Relaxed crystal structures

SiAs (Fd-3m), relaxed in r2SCAN:
{"group": "Fd-3m", "origin": 1, "cell": {"a": 13.586}, "sites": [["Si", "32e", 0.0755, 0.0755, 0.0755], ["As", "32e", 0.9015, 0.9015, 0.9015]]}

Si3As2 (P63/mmc), relaxed in r2SCAN:
{"group": "P6_3/mmc", "cell": {"a": 18.658, "c": 3.69}, "sites": [["Si", "12j", 0.4605, 0.7934, 0.25], ["Si", "6h", 0.4783, 0.9566, 0.75], ["As", "12j", 0.5433, 0.8745, 0.75]]}

Si3As16 (I-42d), relaxed in r2SCAN:
{"group": "I-42d", "cell": {"a": 10.339, "c": 35.813}, "sites": [["Si", "4a", 0, 0, 0], ["Si", "8d", -0.0238, 0.25, 0.125], ["As", "16e", 0.077, 0.1687, 0.0388], ["As", "16e", 0.099, 0.0654, 0.1422], ["As", "16e", 0.1339, 0.8033, 0.0684], ["As", "16e", 0.2053, 0.0282, 0.0818]]}

SiAs9 (C2/m), relaxed in r2SCAN:
{"group": "C2/m", "cell": {"a": 35.596, "b": 3.601, "c": 17.994, "beta": 109.14}, "sites": [["Si", "4i", 0.147, 0, 0.1793], ["As", "4i", 0.606, 0, 0.1914], ["As", "4i", 0.5639, 0, 0.0507], ["As", "4i", 0.0201, 0, 0.0708], ["As", "4i", 0.1594, 0, 0.0565], ["As", "4i", 0.7099, 0, 0.1018], ["As", "4i", 0.7248, 0, 0.9766], ["As", "4i", 0.2094, 0, 0.2853], ["As", "4i", 0.6911, 0, 0.3624], ["As", "4i", 0.7587, 0, 0.461]]}

SnAs4 (I41/a), relaxed in r2SCAN:
{"group": "I4_1/a", "origin": 1, "cell": {"a": 11.949, "c": 3.493}, "sites": [["Sn", "4a", 0, 0, 0], ["As", "16f", 0.0621, 0.2133, 0.3671]]}

Be4Sn5As4 (F-43m), relaxed in r2SCAN:
{"group": "F-43m", "cell": {"a": 15.831}, "sites": [["Sn", "16e", 0.0772, 0.0772, 0.0772], ["Sn", "4c", 0.25, 0.25, 0.25], ["Be", "16e", 0.1646, 0.1646, 0.1646], ["As", "16e", 0.9087, 0.9087, 0.9087]]}

Sn3As8 (I213), relaxed in r2SCAN:
{"group": "I2_13", "cell": {"a": 11.228}, "sites": [["Sn", "12b", 0.0397, 0, 0.25], ["As", "8a", 0.1759, 0.1759, 0.1759], ["As", "24c", 0.9097, 0.0667, 0.916]]}
